Relaxed structures: BaLa3Sb3S

Hydrostatic pressure was applied to BaLa3Sb3S. The atoms and the lattice relaxed at each pressure.

BaLa3Sb3S (P-6m2), at 1.5 GPa, relaxed in PBE (VASP):
{"group": "P-6m2", "cell": {"a": 5.451, "c": 12.026}, "sites": [["Ba", "1d", "1/3", "2/3", 0.5], ["La", "1e", "2/3", "1/3", 0], ["La", "2g", 0, 0, 0.2658], ["S", "1b", 0, 0, 0.5], ["Sb", "1a", 0, 0, 0], ["Sb", "2i", "2/3", "1/3", 0.2761]]}

BaLa3Sb3S (P-6m2), at 3 GPa, relaxed in PBE (VASP):
{"group": "P-6m2", "cell": {"a": 5.395, "c": 11.897}, "sites": [["Ba", "1d", "1/3", "2/3", 0.5], ["La", "1e", "2/3", "1/3", 0], ["La", "2g", 0, 0, 0.2658], ["S", "1b", 0, 0, 0.5], ["Sb", "1a", 0, 0, 0], ["Sb", "2i", "2/3", "1/3", 0.2781]]}

BaLa3Sb3S (P-6m2), at 6 GPa, relaxed in PBE (VASP):
{"group": "P-6m2", "cell": {"a": 5.301, "c": 11.681}, "sites": [["Ba", "1d", "1/3", "2/3", 0.5], ["La", "1e", "2/3", "1/3", 0], ["La", "2g", 0, 0, 0.2657], ["S", "1b", 0, 0, 0.5], ["Sb", "1a", 0, 0, 0], ["Sb", "2i", "2/3", "1/3", 0.2815]]}
